Relaxed structures from a DFT study of the Σ61 (954)[-111] symmetric tilt grain boundary in fcc Al

They can include metastable forms and reference structures, such as a clean host or a free molecule. Learned potentials proposed many of the starting structures, and made any amorphous part.

One form of the boundary (Al154), relaxed in r2SCAN:
154
Lattice="6.9189 0 0 -2.3063 12.737 0 0 0 28.6702" pbc="T T T"
Al 4.395 5.782 0.154
Al 4.41 3.01 0.481
Al 4.366 0.217 0.603
Al 2.04 10.141 0.71
Al 2.073 7.321 0.821
Al 2.114 4.416 1.056
Al 2.103 1.67 1.426
Al -0.204 11.606 1.653
Al -0.217 8.776 1.815
Al -0.216 5.94 1.878
Al -0.192 3.166 2.03
Al 6.687 0.358 2.082
Al 4.374 10.267 2.115
Al 4.424 7.297 2.397
Al 4.407 1.78 3.109
Al 4.471 4.551 3.052
Al 2.172 11.704 3.142
Al 2.162 5.987 3.174
Al 2.214 8.839 3.164
Al 4.859 8.991 4.349
Al -2.037 11.75 4.338
Al 0.249 1.837 4.356
Al 0.106 4.652 4.434
Al 0.196 7.469 4.583
Al 0.331 10.327 4.745
Al 2.622 0.422 4.87
Al 2.607 3.276 4.951
Al 2.546 6.047 5.686
Al 2.521 8.85 5.807
Al 4.856 1.791 5.921
Al 2.552 11.693 5.862
Al 4.827 4.592 6.075
Al 4.841 7.364 6.453
Al 0.243 0.341 6.742
Al 4.839 10.262 6.689
Al 0.255 3.155 6.842
Al 0.198 5.95 7.058
Al 0.201 8.781 7.256
Al 0.23 11.611 7.393
Al 2.543 1.682 7.521
Al 2.527 4.44 7.828
Al 2.509 7.312 8.102
Al 2.516 10.154 8.234
Al 4.84 0.239 8.341
Al 4.85 3.029 8.486
Al 4.825 5.815 8.743
Al 4.824 8.659 8.952
Al 4.833 11.51 9.123
Al 0.236 1.587 9.242
Al 0.223 4.389 9.419
Al 0.206 7.212 9.631
Al 0.212 10.045 9.809
Al 2.536 0.114 9.967
Al 2.543 2.901 10.155
Al 2.523 5.723 10.368
Al 2.519 8.577 10.57
Al 2.52 11.406 10.74
Al 4.846 1.47 10.894
Al 4.841 4.269 11.085
Al 4.829 7.095 11.284
Al 4.828 9.925 11.462
Al 0.228 0.004 11.609
Al 0.232 2.823 11.769
Al 0.223 5.651 11.967
Al 0.213 8.487 12.172
Al 0.22 11.283 12.379
Al 2.552 1.346 12.527
Al 2.541 4.16 12.687
Al 2.528 7.014 12.882
Al 2.51 9.856 13.093
Al 2.529 12.641 13.316
Al 4.854 2.706 13.485
Al 4.843 5.523 13.643
Al 4.828 8.347 13.818
Al 4.834 11.15 13.972
Al 0.24 1.228 14.08
Al 0.223 4.098 14.272
Al 0.218 6.955 14.489
Al 0.202 9.727 14.816
Al 0.247 12.52 14.938
Al 2.572 2.596 15.045
Al 2.539 5.417 15.156
Al 2.498 8.321 15.391
Al 2.51 11.068 15.761
Al 4.817 1.131 15.988
Al 4.83 3.961 16.15
Al 4.829 6.797 16.213
Al 4.805 9.571 16.365
Al -2.075 12.379 16.417
Al 0.238 2.47 16.45
Al 0.188 5.44 16.732
Al 0.142 8.186 17.387
Al 0.205 10.957 17.445
Al 2.441 1.034 17.478
Al 2.398 3.899 17.499
Al 2.451 6.75 17.51
Al 6.65 0.987 18.673
Al -0.246 3.746 18.685
Al 4.364 10.9 18.691
Al 4.506 8.085 18.769
Al 4.416 5.268 18.918
Al 4.281 2.41 19.08
Al 1.99 12.315 19.205
Al 2.006 9.461 19.286
Al 2.066 6.69 20.022
Al 2.092 3.887 20.142
Al 2.06 1.044 20.197
Al -0.244 10.946 20.256
Al -0.214 8.145 20.41
Al -0.228 5.373 20.789
Al -0.226 2.475 21.024
Al 4.37 12.396 21.077
Al 4.358 9.582 21.177
Al 4.415 6.787 21.394
Al 4.412 3.956 21.591
Al 4.383 1.126 21.728
Al 2.07 11.055 21.856
Al 2.085 8.297 22.163
Al 2.104 5.425 22.437
Al 2.096 2.583 22.57
Al -0.227 12.498 22.676
Al -0.238 9.708 22.821
Al -0.213 6.923 23.078
Al -0.212 4.078 23.287
Al -0.221 1.227 23.458
Al 4.377 11.15 23.577
Al 4.39 8.348 23.754
Al 4.406 5.525 23.966
Al 4.401 2.692 24.145
Al 2.076 12.623 24.302
Al 2.069 9.836 24.49
Al 2.089 7.014 24.703
Al 2.094 4.16 24.905
Al 2.093 1.331 25.075
Al -0.234 11.267 25.229
Al -0.228 8.468 25.42
Al -0.216 5.642 25.62
Al -0.215 2.812 25.797
Al 4.384 12.733 25.944
Al 4.381 9.914 26.104
Al 4.39 7.086 26.302
Al 4.4 4.25 26.507
Al 4.393 1.454 26.714
Al 2.06 11.391 26.862
Al 2.072 8.577 27.022
Al 2.085 5.723 27.217
Al 2.103 2.881 27.428
Al 2.084 0.096 27.651
Al -0.242 10.031 27.82
Al -0.23 7.214 27.978
Al -0.215 4.39 28.153
Al -0.222 1.587 28.307
Al 4.373 11.509 28.415
Al 4.389 8.639 28.607

One form of the boundary (Al154), relaxed in r2SCAN:
154
Lattice="6.9189 0 0 -2.3063 12.737 0 0 0 28.6539" pbc="T T T"
Al 3.753 9.865 0.031
Al 3.766 7.041 0.245
Al 3.783 4.211 0.455
Al 3.783 1.373 0.649
Al 1.452 11.303 0.762
Al 1.453 8.48 0.927
Al 1.465 5.65 1.124
Al 1.483 2.837 1.326
Al 1.462 0.036 1.487
Al -0.857 9.959 1.641
Al -0.85 7.115 1.845
Al 6.089 4.282 2.063
Al 6.094 1.49 2.276
Al 3.768 11.423 2.411
Al 3.752 8.597 2.581
Al 3.765 5.763 2.792
Al 3.794 2.957 3.009
Al 3.775 0.149 3.145
Al 1.455 10.069 3.248
Al 1.447 7.201 3.453
Al 1.483 4.371 3.696
Al 1.477 1.601 3.913
Al -0.844 11.533 4.02
Al -0.863 8.697 4.138
Al -0.854 5.823 4.374
Al 6.101 3.063 4.712
Al 6.086 0.251 4.839
Al 3.766 10.17 4.953
Al 3.731 7.325 5.131
Al 3.82 4.521 5.41
Al 3.793 1.719 5.54
Al 1.477 11.64 5.613
Al 1.453 8.825 5.678
Al 1.45 5.898 5.981
Al 1.493 3.161 6.342
Al 1.482 0.332 6.422
Al -0.838 10.241 6.473
Al -0.877 7.384 6.558
Al 6.137 1.795 7.337
Al -0.726 4.634 7.308
Al 3.825 11.716 7.447
Al 3.827 8.898 7.554
Al 3.694 6.022 7.816
Al 3.783 0.412 7.994
Al 3.784 3.242 7.962
Al 1.454 7.594 8.021
Al 1.475 10.343 8.005
Al -1.274 7.466 9.143
Al 0.953 0.365 9.177
Al 0.933 3.121 9.178
Al -1.303 10.304 9.154
Al 0.732 5.742 9.715
Al 3.185 1.784 10.244
Al 0.852 8.897 10.187
Al 0.866 11.698 10.219
Al 3.187 4.577 10.297
Al 3.136 7.362 10.407
Al 3.21 10.227 10.575
Al 5.5 0.312 10.758
Al 5.517 3.133 10.934
Al 5.434 5.887 11.329
Al -1.509 8.754 11.554
Al 0.849 1.641 11.747
Al -1.481 11.58 11.652
Al 0.869 4.394 12.029
Al 0.839 7.214 12.265
Al 0.828 10.135 12.529
Al 3.153 0.216 12.611
Al 3.178 3.019 12.719
Al 3.148 5.83 12.897
Al 3.121 8.65 13.07
Al 3.15 11.468 13.24
Al 5.478 1.535 13.39
Al 5.471 4.33 13.63
Al 5.445 7.171 13.844
Al -1.491 10.009 14.048
Al 0.837 0.082 14.185
Al 0.859 2.872 14.358
Al 0.846 5.696 14.572
Al 0.83 8.526 14.782
Al 0.83 11.364 14.976
Al 3.161 1.434 15.089
Al 3.16 4.257 15.254
Al 3.148 7.087 15.451
Al 3.129 9.9 15.653
Al 3.151 12.701 15.814
Al 5.47 2.778 15.968
Al 5.463 5.622 16.172
Al -1.476 8.455 16.39
Al -1.481 11.247 16.603
Al 0.844 1.314 16.738
Al 0.861 4.14 16.908
Al 0.848 6.974 17.118
Al 0.819 9.78 17.336
Al 0.838 12.588 17.472
Al 3.157 2.669 17.575
Al 3.166 5.536 17.78
Al 3.13 8.366 18.023
Al 3.136 11.136 18.24
Al 5.456 1.204 18.347
Al 5.475 4.04 18.464
Al 5.467 6.914 18.701
Al -1.489 9.674 19.039
Al -1.474 12.486 19.166
Al 0.846 2.567 19.279
Al 0.882 5.413 19.458
Al 0.792 8.216 19.737
Al 3.136 1.097 19.94
Al 0.82 11.018 19.867
Al 3.16 3.912 20.005
Al 3.163 6.839 20.308
Al 3.119 9.576 20.669
Al 3.13 12.405 20.749
Al 5.451 2.496 20.8
Al 5.489 5.353 20.885
Al 5.339 8.103 21.635
Al -1.524 10.942 21.664
Al 0.788 1.022 21.774
Al 0.786 3.839 21.88
Al 0.919 6.715 22.143
Al 3.138 2.394 22.332
Al 3.159 5.143 22.348
Al 0.829 9.495 22.289
Al 0.829 12.325 22.321
Al 5.916 2.433 23.481
Al 5.887 5.271 23.47
Al 3.679 9.616 23.505
Al 3.66 12.372 23.504
Al 3.881 6.995 24.042
Al 3.747 1.039 24.546
Al 3.761 3.84 24.514
Al 1.425 8.16 24.624
Al 1.428 10.953 24.571
Al 1.477 5.375 24.734
Al 1.403 2.51 24.902
Al -0.887 12.425 25.085
Al -0.905 9.604 25.261
Al -0.821 6.85 25.656
Al 6.121 3.983 25.881
Al 6.093 1.157 25.979
Al 3.764 11.096 26.074
Al 3.744 8.343 26.356
Al 3.773 5.523 26.592
Al 3.785 2.602 26.856
Al 1.459 12.521 26.938
Al 1.434 9.718 27.046
Al 1.465 6.907 27.224
Al 1.492 4.087 27.397
Al 1.463 1.269 27.567
Al -0.866 11.202 27.717
Al -0.858 8.407 27.957
Al -0.833 5.566 28.171
Al 6.104 2.728 28.375
Al 3.776 12.655 28.512

One form of the boundary (Al148), relaxed in r2SCAN:
148
Lattice="6.9189 0 0 -2.3063 12.737 0 0 0 27.5339" pbc="T T T"
Al 4.338 0.679 0.132
Al 2.036 10.628 0.31
Al 2.038 7.795 0.504
Al 2.033 4.942 0.696
Al 2.033 2.106 0.881
Al -0.274 12.065 1.081
Al -0.285 9.265 1.242
Al -0.274 6.435 1.397
Al -0.27 3.58 1.581
Al 6.661 0.759 1.786
Al 4.347 10.718 2.025
Al 4.331 7.903 2.206
Al 4.338 5.07 2.36
Al 4.35 2.253 2.519
Al 2.04 12.203 2.671
Al 2.029 9.394 2.786
Al 2.045 6.508 2.984
Al 2.044 3.643 3.198
Al 2.057 0.88 3.52
Al -0.289 10.83 3.642
Al -0.303 8.013 3.751
Al -0.271 5.187 3.858
Al -0.234 2.285 4.091
Al 4.373 12.283 4.468
Al 4.377 9.484 4.691
Al 4.364 3.804 4.921
Al 4.368 6.643 4.865
Al 4.378 1.034 5.066
Al 2.037 8.143 5.145
Al 2.037 10.971 5.111
Al 2.086 5.164 5.427
Al 2.145 2.427 6.107
Al -0.225 12.39 6.143
Al -0.167 3.858 6.202
Al -0.104 6.71 6.2
Al -0.152 9.575 6.177
Al 2.582 6.859 7.362
Al 2.61 9.619 7.351
Al 2.594 12.438 7.374
Al 4.735 2.504 7.464
Al 4.833 5.329 7.64
Al 4.969 8.189 7.814
Al -1.963 11.02 7.927
Al 0.325 1.135 8.004
Al 0.288 3.906 8.705
Al 0.26 6.707 8.838
Al 0.292 9.551 8.889
Al 0.288 12.387 8.944
Al 2.56 2.449 9.106
Al 2.581 5.225 9.468
Al 2.583 8.126 9.707
Al 2.595 10.94 9.767
Al 4.908 1.009 9.87
Al 4.859 3.798 10.091
Al 4.864 6.636 10.295
Al 4.892 9.473 10.433
Al -2.023 12.284 10.551
Al 0.265 2.3 10.853
Al 0.257 5.163 11.129
Al 0.266 8.008 11.261
Al 0.276 10.833 11.363
Al 2.59 0.884 11.504
Al 2.567 3.668 11.754
Al 2.571 6.515 11.962
Al 2.579 9.376 12.146
Al 2.589 12.186 12.272
Al 4.887 2.236 12.461
Al 4.876 5.05 12.655
Al 4.878 7.894 12.83
Al 4.889 10.717 12.987
Al 0.274 0.768 13.192
Al 0.268 3.572 13.412
Al 0.274 6.416 13.604
Al 0.27 9.251 13.756
Al 0.274 12.058 13.899
Al 2.577 2.109 14.077
Al 2.575 4.942 14.271
Al 2.579 7.795 14.463
Al 2.579 10.631 14.648
Al 4.886 0.672 14.848
Al 4.897 3.472 15.009
Al 4.887 6.302 15.164
Al 4.883 9.157 15.348
Al -2.049 11.978 15.553
Al 0.265 2.019 15.792
Al 0.282 4.834 15.973
Al 0.275 7.667 16.127
Al 0.263 10.484 16.286
Al 2.573 0.534 16.438
Al 2.584 3.343 16.553
Al 2.567 6.229 16.751
Al 2.569 9.094 16.965
Al 2.556 11.857 17.287
Al 4.902 1.907 17.408
Al 4.916 4.724 17.518
Al 4.884 7.55 17.625
Al 4.847 10.452 17.858
Al 0.24 0.454 18.235
Al 0.236 3.253 18.458
Al 0.244 6.094 18.632
Al 0.248 8.933 18.688
Al 0.235 11.703 18.832
Al 2.576 1.766 18.878
Al 2.575 4.594 18.912
Al 2.526 7.573 19.194
Al 4.837 0.347 19.91
Al 4.765 3.162 19.944
Al 2.468 10.31 19.874
Al 4.717 6.027 19.967
Al 4.78 8.879 19.969
Al 2.019 0.299 21.141
Al 2.003 3.118 21.118
Al 2.031 5.878 21.129
Al -0.122 10.233 21.231
Al -0.221 7.408 21.407
Al -0.357 4.548 21.581
Al 6.576 1.717 21.694
Al 4.288 11.602 21.771
Al 4.325 8.831 22.472
Al 4.353 6.03 22.605
Al 4.325 0.35 22.711
Al 4.32 3.186 22.656
Al 2.053 10.288 22.873
Al 2.031 7.512 23.235
Al 2.017 1.798 23.533
Al 2.029 4.611 23.474
Al -0.295 11.728 23.637
Al -0.246 8.939 23.858
Al -0.252 6.101 24.062
Al -0.28 3.264 24.2
Al 6.635 0.453 24.318
Al 4.347 10.437 24.62
Al 4.355 7.574 24.896
Al 4.347 4.729 25.028
Al 4.336 1.904 25.13
Al 2.023 11.853 25.27
Al 2.046 9.069 25.521
Al 2.042 6.222 25.729
Al 2.034 3.361 25.913
Al 2.024 0.551 26.039
Al -0.274 10.501 26.228
Al -0.263 7.687 26.422
Al -0.266 4.843 26.597
Al -0.277 2.02 26.754
Al 4.338 11.969 26.959
Al 4.344 9.165 27.179
Al 4.339 6.321 27.371
Al 4.343 3.486 27.522

One form of the boundary (Al150), relaxed in r2SCAN:
150
Lattice="6.9189 0 0 -2.3063 12.737 0 0 0 27.9423" pbc="T T T"
Al 4.943 0.618 0.152
Al 2.649 10.569 0.378
Al 2.633 7.729 0.569
Al 2.627 4.899 0.747
Al 2.635 2.069 0.92
Al 0.335 12.004 1.101
Al 0.344 9.19 1.281
Al 0.328 6.369 1.442
Al 0.32 3.552 1.609
Al 0.323 0.722 1.818
Al 4.954 10.637 2.025
Al 4.938 7.821 2.225
Al 4.934 5.005 2.379
Al 4.933 2.192 2.551
Al 2.635 12.121 2.738
Al 2.643 9.305 2.909
Al 2.624 6.46 3.1
Al 2.632 3.637 3.27
Al 2.628 0.827 3.48
Al 0.344 10.755 3.666
Al 0.325 7.944 3.816
Al 0.318 5.112 3.957
Al 0.32 2.298 4.113
Al -1.979 12.173 4.345
Al 4.953 9.405 4.612
Al 4.926 6.581 4.768
Al 4.938 3.766 4.951
Al 4.926 0.945 5.108
Al 2.662 10.873 5.289
Al 2.638 8.068 5.39
Al 2.643 5.19 5.62
Al 2.656 2.409 5.861
Al 0.347 12.305 6.055
Al 0.347 9.495 6.2
Al 0.309 6.639 6.278
Al 0.367 3.819 6.428
Al 0.379 1.009 6.52
Al -1.923 10.983 7.089
Al 5.001 8.166 7.227
Al 4.889 5.32 7.427
Al 4.85 2.509 7.54
Al 2.576 12.418 7.679
Al 2.623 6.831 7.779
Al 2.648 9.608 7.773
Al 2.271 2.588 8.673
Al -0.139 6.77 8.939
Al -0.161 12.403 8.925
Al -0.098 1.193 9.005
Al -0.181 3.932 8.987
Al -0.214 9.606 8.96
Al 2.042 5.219 9.788
Al 2.007 8.167 9.993
Al 2.023 10.988 10.022
Al 4.279 1.07 10.091
Al 4.298 3.84 10.25
Al 4.339 6.672 10.326
Al 4.338 9.5 10.554
Al 4.293 12.241 10.968
Al -0.35 2.451 11.277
Al -0.323 5.255 11.336
Al -0.334 8.06 11.429
Al -0.311 10.867 11.539
Al 1.964 0.949 11.655
Al 1.983 3.715 12.039
Al 1.994 6.57 12.221
Al 1.993 9.427 12.39
Al 1.962 12.249 12.518
Al 4.252 2.298 12.698
Al 4.284 5.12 12.854
Al 4.293 7.93 13.005
Al 4.299 10.725 13.252
Al 6.586 0.815 13.467
Al -0.344 3.682 13.692
Al -0.329 6.498 13.819
Al -0.322 9.309 13.961
Al -0.33 12.119 14.123
Al 1.963 2.168 14.349
Al 1.98 5.009 14.541
Al 1.985 7.839 14.718
Al 1.978 10.668 14.891
Al 4.278 0.733 15.072
Al 4.269 3.547 15.252
Al 4.285 6.368 15.414
Al 4.292 9.185 15.58
Al 4.29 12.015 15.789
Al -0.341 2.1 15.996
Al -0.325 4.916 16.197
Al -0.321 7.732 16.35
Al -0.32 10.545 16.522
Al 1.978 0.616 16.709
Al 1.969 3.432 16.88
Al 1.988 6.277 17.071
Al 1.981 9.1 17.241
Al 1.984 11.91 17.451
Al 4.268 1.982 17.637
Al 4.288 4.793 17.787
Al 4.295 7.625 17.928
Al 4.293 10.439 18.084
Al 6.591 0.564 18.317
Al -0.34 3.332 18.583
Al -0.314 6.156 18.739
Al -0.326 8.971 18.922
Al -0.314 11.792 19.08
Al 1.95 1.864 19.261
Al 1.975 4.669 19.362
Al 1.969 7.548 19.591
Al 1.956 10.328 19.832
Al 4.266 0.432 20.026
Al 4.266 3.242 20.171
Al 4.303 6.098 20.249
Al 4.245 8.918 20.399
Al 4.234 11.728 20.491
Al 6.535 1.754 21.06
Al -0.388 4.571 21.198
Al -0.276 7.417 21.398
Al -0.237 10.228 21.511
Al 2.036 0.319 21.65
Al 1.964 3.129 21.744
Al 1.99 5.906 21.751
Al 2.341 10.149 22.644
Al 4.773 0.334 22.896
Al 4.827 3.131 22.931
Al 4.752 5.967 22.91
Al 4.793 8.805 22.958
Al 4.711 11.544 22.976
Al 2.57 7.518 23.759
Al 2.59 1.749 23.993
Al 2.605 4.57 23.964
Al 0.333 11.667 24.062
Al 0.314 8.897 24.221
Al 0.274 6.065 24.297
Al 0.274 3.237 24.525
Al 0.32 0.496 24.939
Al 4.962 10.286 25.249
Al 4.935 7.482 25.307
Al 4.947 4.677 25.4
Al 4.923 1.87 25.51
Al 2.649 11.789 25.626
Al 2.63 9.022 26.011
Al 2.619 6.167 26.192
Al 2.62 3.31 26.361
Al 2.65 0.488 26.489
Al 0.361 10.439 26.669
Al 0.329 7.617 26.825
Al 0.319 4.807 26.976
Al 0.313 2.012 27.224
Al -1.973 11.922 27.438
Al 4.957 9.055 27.663
Al 4.941 6.239 27.79
Al 4.935 3.428 27.932

The cleaved cell (Al154), relaxed in r2SCAN:
154
Lattice="6.9189 0 0 -2.3063 12.737 0 0 0 41.6702" pbc="T T F"
Al 4.932 9.081 6.908
Al -2.005 11.825 7.044
Al 0.279 1.873 7.226
Al 0.267 4.686 7.405
Al 0.2 7.514 7.546
Al 0.278 10.381 7.775
Al 2.555 0.431 7.944
Al 2.541 3.232 8.113
Al 2.53 6.032 8.258
Al 2.548 8.85 8.299
Al 2.569 11.698 8.538
Al 4.858 1.775 8.716
Al 4.839 4.587 8.902
Al 4.831 7.379 9.127
Al 4.866 10.228 9.391
Al 0.25 0.314 9.564
Al 0.239 3.139 9.743
Al 0.232 5.962 9.908
Al 0.254 8.772 10.078
Al 0.259 11.585 10.283
Al 2.554 1.658 10.462
Al 2.558 4.487 10.638
Al 2.553 7.319 10.769
Al 2.56 10.124 10.92
Al 4.869 0.21 11.123
Al 4.863 3.021 11.312
Al 4.86 5.841 11.5
Al 4.867 8.655 11.676
Al -2.062 11.485 11.889
Al 0.243 1.567 12.064
Al 0.246 4.397 12.233
Al 0.252 7.217 12.42
Al 0.254 10.027 12.614
Al 2.561 0.099 12.807
Al 2.565 2.919 12.976
Al 2.559 5.761 13.145
Al 2.556 8.584 13.317
Al 2.544 11.397 13.513
Al 4.854 1.468 13.708
Al 4.858 4.286 13.886
Al 4.85 7.11 14.052
Al 4.84 9.922 14.224
Al -2.077 12.733 14.395
Al 0.229 2.826 14.573
Al 0.232 5.664 14.761
Al 0.227 8.49 14.963
Al 0.224 11.276 15.179
Al 2.551 1.347 15.33
Al 2.546 4.177 15.473
Al 2.538 7.033 15.66
Al 2.515 9.862 15.879
Al 2.525 12.644 16.132
Al 4.848 2.717 16.296
Al 4.839 5.548 16.432
Al 4.828 8.366 16.597
Al 4.827 11.157 16.752
Al 0.233 1.231 16.863
Al 0.22 4.114 17.06
Al 0.219 6.974 17.277
Al 0.199 9.735 17.606
Al 0.239 12.525 17.735
Al 2.564 2.609 17.834
Al 2.535 5.437 17.932
Al 2.499 8.34 18.168
Al 2.495 11.08 18.568
Al 4.793 1.143 18.81
Al 4.809 3.984 18.948
Al 4.815 6.821 18.99
Al 4.798 9.588 19.133
Al 0.222 2.482 19.219
Al -2.089 12.391 19.181
Al 0.179 5.461 19.506
Al 2.406 1.052 20.247
Al 0.13 8.2 20.159
Al 0.175 10.975 20.211
Al 2.374 3.918 20.263
Al 2.443 6.768 20.272
Al 6.626 0.997 21.436
Al -0.274 3.758 21.449
Al 4.489 8.095 21.539
Al 4.336 10.909 21.453
Al 4.393 5.28 21.69
Al 4.253 2.425 21.83
Al 1.962 12.326 21.953
Al 1.985 9.469 22.056
Al 2.036 6.695 22.775
Al 2.057 3.892 22.899
Al 2.025 1.054 22.95
Al -0.277 10.957 23.003
Al -0.239 8.157 23.165
Al -0.259 5.382 23.544
Al -0.258 2.479 23.778
Al 4.339 12.402 23.829
Al 4.335 9.591 23.924
Al 4.386 6.798 24.146
Al 4.382 3.962 24.335
Al 4.352 1.131 24.468
Al 2.044 11.058 24.593
Al 2.062 8.301 24.907
Al 2.08 5.429 25.18
Al 2.071 2.589 25.316
Al -0.252 12.501 25.416
Al -0.259 9.708 25.557
Al -0.232 6.925 25.821
Al -0.232 4.081 26.034
Al 6.675 1.224 26.21
Al 4.357 11.147 26.327
Al 4.368 8.343 26.512
Al 4.386 5.524 26.71
Al 4.383 2.692 26.884
Al 2.062 12.611 27.032
Al 2.06 9.823 27.235
Al 2.077 7.002 27.459
Al 2.088 4.157 27.661
Al 2.085 1.332 27.812
Al -0.232 11.262 27.969
Al -0.221 8.459 28.171
Al -0.211 5.64 28.368
Al -0.212 2.809 28.539
Al 4.4 12.71 28.696
Al 4.399 9.9 28.864
Al 4.404 7.082 29.053
Al 4.407 4.261 29.252
Al 4.405 1.441 29.427
Al 2.092 11.365 29.593
Al 2.093 8.551 29.776
Al 2.105 5.71 30
Al 2.093 2.889 30.187
Al 2.096 0.075 30.372
Al -0.203 10.005 30.551
Al -0.206 7.181 30.751
Al -0.214 4.371 30.909
Al -0.206 1.533 31.041
Al 4.406 11.452 31.213
Al 4.414 8.642 31.38
Al 4.41 5.824 31.591
Al 4.391 3.012 31.764
Al 4.404 0.189 31.927
Al 2.105 10.108 32.1
Al 2.105 7.288 32.273
Al 2.066 4.433 32.544
Al 2.074 1.639 32.78
Al -0.212 11.568 32.967
Al -0.194 8.756 33.133
Al -0.234 3.086 33.418
Al -0.212 5.911 33.379
Al 6.705 0.286 33.577
Al 4.412 10.224 33.727
Al 4.435 7.44 33.888
Al 4.364 4.578 34.117
Al 4.432 1.739 34.256
Al 2.136 11.665 34.444
Al 2.159 8.882 34.621
Al 2.167 6.139 34.763

The cleaved cell (Al154), relaxed in r2SCAN:
154
Lattice="6.9189 0 0 -2.3063 12.737 0 0 0 41.6702" pbc="T T F"
Al 2.695 10.421 6.609
Al 4.913 9.014 7.289
Al -2.064 11.868 7.412
Al 0.264 1.9 7.587
Al 0.252 4.684 7.764
Al 0.179 7.469 7.886
Al 0.296 10.391 7.92
Al 2.539 0.445 8.282
Al 2.531 3.223 8.469
Al 2.523 6.002 8.629
Al 2.525 8.782 8.766
Al 2.546 11.718 8.998
Al 4.845 1.777 9.09
Al 4.829 4.58 9.273
Al 4.827 7.363 9.508
Al 4.857 10.227 9.738
Al 0.24 0.305 9.931
Al 0.227 3.126 10.101
Al 0.225 5.944 10.271
Al 0.237 8.781 10.39
Al 0.245 11.559 10.593
Al 2.547 1.643 10.822
Al 2.549 4.468 11.004
Al 2.54 7.287 11.16
Al 2.562 10.109 11.296
Al 4.856 0.211 11.519
Al 4.856 3.012 11.682
Al 4.853 5.827 11.866
Al 4.865 8.645 12.05
Al -2.061 11.472 12.264
Al 0.24 1.557 12.425
Al 0.238 4.382 12.6
Al 0.245 7.21 12.777
Al 0.248 10.017 12.964
Al 2.551 0.077 13.163
Al 2.556 2.907 13.342
Al 2.55 5.742 13.517
Al 2.547 8.572 13.686
Al 2.536 11.382 13.882
Al 4.848 1.453 14.081
Al 4.852 4.269 14.251
Al 4.846 7.092 14.411
Al 4.84 9.904 14.592
Al -2.081 12.718 14.756
Al 0.226 2.812 14.935
Al 0.229 5.647 15.12
Al 0.226 8.475 15.329
Al 0.222 11.257 15.545
Al 2.546 1.33 15.689
Al 2.541 4.157 15.836
Al 2.537 7.012 16.027
Al 2.517 9.843 16.247
Al 2.522 12.622 16.492
Al 4.845 2.702 16.661
Al 4.839 5.527 16.799
Al 4.823 8.347 16.956
Al 4.824 11.14 17.114
Al 0.23 1.214 17.226
Al 0.218 4.097 17.419
Al 0.217 6.957 17.641
Al 0.202 9.721 17.969
Al 0.235 12.509 18.094
Al 2.563 2.591 18.198
Al 2.533 5.415 18.295
Al 2.501 8.325 18.534
Al 2.495 11.066 18.945
Al 4.793 1.127 19.161
Al 4.808 3.964 19.316
Al 4.817 6.8 19.354
Al 4.801 9.573 19.492
Al -2.087 12.38 19.539
Al 0.22 2.467 19.581
Al 0.177 5.44 19.862
Al 0.13 8.18 20.522
Al 2.411 1.035 20.608
Al 2.37 3.897 20.627
Al 2.442 6.742 20.63
Al 0.17 10.958 20.577
Al 6.622 0.982 21.793
Al -0.287 3.745 21.804
Al 4.334 10.898 21.812
Al 4.481 8.083 21.896
Al 4.384 5.269 22.052
Al 4.245 2.413 22.207
Al 1.959 12.317 22.314
Al 1.982 9.473 22.417
Al 2.031 6.693 23.127
Al 2.018 1.043 23.306
Al 2.048 3.887 23.257
Al -0.281 10.949 23.36
Al -0.244 8.155 23.516
Al -0.264 5.381 23.889
Al -0.266 2.47 24.13
Al 4.334 12.39 24.188
Al 4.332 9.583 24.284
Al 4.381 6.796 24.502
Al 4.379 3.962 24.692
Al 4.348 1.121 24.827
Al 2.038 11.05 24.945
Al 2.061 8.297 25.261
Al 2.079 5.43 25.53
Al 2.068 2.583 25.672
Al -0.254 12.492 25.769
Al -0.26 9.702 25.913
Al -0.229 6.921 26.174
Al -0.233 4.078 26.382
Al 6.67 1.214 26.565
Al 4.355 11.137 26.684
Al 4.37 8.34 26.87
Al 4.389 5.525 27.06
Al 4.383 2.693 27.237
Al 2.059 12.604 27.388
Al 2.06 9.82 27.591
Al 2.081 7.005 27.816
Al 2.09 4.163 28.012
Al 2.085 1.324 28.167
Al -0.23 11.252 28.32
Al -0.22 8.456 28.516
Al -0.205 5.637 28.713
Al -0.211 2.812 28.883
Al 4.395 12.698 29.041
Al 4.393 9.891 29.228
Al 4.409 7.084 29.416
Al 4.414 4.263 29.588
Al 4.405 1.435 29.759
Al 2.094 11.345 29.963
Al 2.083 8.547 30.142
Al 2.117 5.723 30.365
Al 2.1 2.881 30.523
Al 2.09 0.056 30.725
Al -0.219 10.004 30.892
Al -0.214 7.166 31.085
Al -0.212 4.377 31.257
Al -0.197 1.529 31.372
Al 4.398 11.448 31.575
Al 4.384 8.637 31.748
Al 4.413 5.831 31.96
Al 4.417 3.009 32.085
Al 4.409 0.185 32.251
Al 2.067 10.079 32.518
Al 2.072 7.312 32.681
Al 2.088 4.422 32.86
Al 2.103 1.63 33.104
Al -0.24 8.738 33.425
Al -0.219 11.531 33.358
Al -0.199 3.101 33.742
Al -0.204 5.942 33.774
Al 6.749 0.325 33.891
Al 4.361 10.224 34.104
Al 4.384 7.434 34.268
Al 4.406 4.516 34.45
Al 4.467 1.747 34.58
Al 2.165 11.751 34.729
Al 2.209 6.009 35.061
